Relaxed crystal structures

KNaNdNbO5 (P4/nmm), relaxed in r2SCAN:
{"group": "P4/nmm", "origin": 2, "cell": {"a": 5.736, "c": 8.247}, "sites": [["K", "2a", 0.75, 0.25, 0], ["Na", "2c", 0.25, 0.25, 0.2413], ["Nd", "2b", 0.75, 0.25, 0.5], ["Nb", "2c", 0.25, 0.25, 0.7439], ["O", "2c", 0.25, 0.25, 0.9667], ["O", "8j", 0.0199, 0.0199, 0.6725]]}

KSrTiNbO6 (R3m), relaxed in r2SCAN:
{"group": "R3m", "cell": {"a": 5.604, "c": 13.767}, "sites": [["K", "3a", 0, 0, 0.25], ["Sr", "3a", 0, 0, 0.7466], ["Nb", "3a", 0, 0, 0.9963], ["Ti", "3a", 0, 0, 0.4942], ["O", "9b", 0.1682, 0.3364, 0.0895], ["O", "9b", 0.8324, 0.6648, 0.9228]]}

KSrTiNbO6 (Pmn21), relaxed in r2SCAN:
{"group": "Pmn2_1", "cell": {"a": 5.605, "b": 7.929, "c": 5.616}, "sites": [["K", "2a", 0, -0.0001, 0.5], ["Sr", "2a", 0, 0.5001, 0.5039], ["Nb", "2a", 0.5, 0.2383, 0.5066], ["Ti", "2a", 0.5, 0.7418, 0.5112], ["O", "2a", 0.5, -0.0007, 0.4901], ["O", "2a", 0.5, 0.5032, 0.4846], ["O", "4b", 0.2501, 0.2615, 0.7373], ["O", "4b", 0.2485, 0.2623, 0.2363]]}

NaBaTiNbO6 (R3m), relaxed in r2SCAN:
{"group": "R3m", "cell": {"a": 5.631, "c": 13.877}, "sites": [["Ba", "3a", 0, 0, 0.25], ["Na", "3a", 0, 0, 0.7375], ["Nb", "3a", 0, 0, 0.9967], ["Ti", "3a", 0, 0, 0.4938], ["O", "9b", 0.1688, 0.3376, 0.0912], ["O", "9b", 0.8324, 0.6648, 0.9258]]}

RbSrTiNbO6 (Pm), relaxed in r2SCAN:
{"group": "Pm", "cell": {"a": 5.622, "b": 5.619, "c": 8.123, "beta": 89.87}, "sites": [["Rb", "1a", 0.5, 0, 0], ["Rb", "1b", 0.0004, 0.5, -0.0001], ["Sr", "1a", 0.504, 0, 0.5036], ["Sr", "1b", 0.0037, 0.5, 0.5037], ["Nb", "1a", 0.0071, 0, 0.254], ["Nb", "1a", 0.0024, 0, 0.755], ["Ti", "1b", 0.5111, 0.5, 0.2656], ["Ti", "1b", 0.5049, 0.5, 0.7611], ["O", "1a", 0.9966, 0, 0.9899], ["O", "1a", 0.994, 0, 0.4912], ["O", "1b", 0.4989, 0.5, 0.9775], ["O", "1b", 0.492, 0.5, 0.4855], ["O", "2c", 0.2415, 0.2495, 0.2563], ["O", "2c", 0.7421, 0.2501, 0.2581], ["O", "2c", 0.2444, 0.2483, 0.7253], ["O", "2c", 0.7467, 0.2495, 0.7245]]}

RbSrTiNbO6 (Pm), relaxed in HSE06:
{"group": "Pm", "cell": {"a": 5.599, "b": 5.595, "c": 8.174, "beta": 89.84}, "sites": [["Rb", "1a", 0.5, 0, 0], ["Rb", "1b", 0, 0.5, -0.0001], ["Sr", "1a", 0.5043, 0, 0.505], ["Sr", "1b", 0.0036, 0.5, 0.5052], ["Nb", "1a", 0.0075, 0, 0.2567], ["Nb", "1a", 0.0018, 0, 0.7563], ["Ti", "1b", 0.5118, 0.5, 0.2672], ["Ti", "1b", 0.504, 0.5, 0.7597], ["O", "1a", 0.9971, 0, 0.9855], ["O", "1a", 0.9942, 0, 0.4881], ["O", "1b", 0.4987, 0.5, 0.9711], ["O", "1b", 0.4926, 0.5, 0.4826], ["O", "2c", 0.2403, 0.2491, 0.2547], ["O", "2c", 0.7412, 0.25, 0.2565], ["O", "2c", 0.2441, 0.2477, 0.7224], ["O", "2c", 0.7477, 0.2488, 0.7219]]}

RbSrTiNbO6 (Pmn21), relaxed in r2SCAN:
{"group": "Pmn2_1", "cell": {"a": 5.657, "b": 7.986, "c": 5.674}, "sites": [["Rb", "2a", 0, -0.0002, 0.5], ["Sr", "2a", 0, 0.5001, 0.5071], ["Nb", "2a", 0.5, 0.2401, 0.5103], ["Ti", "2a", 0.5, 0.7367, 0.5163], ["O", "2a", 0.5, 0.0033, 0.4919], ["O", "2a", 0.5, 0.5042, 0.481], ["O", "4b", 0.2522, 0.2663, 0.7352], ["O", "4b", 0.2469, 0.2671, 0.2352]]}
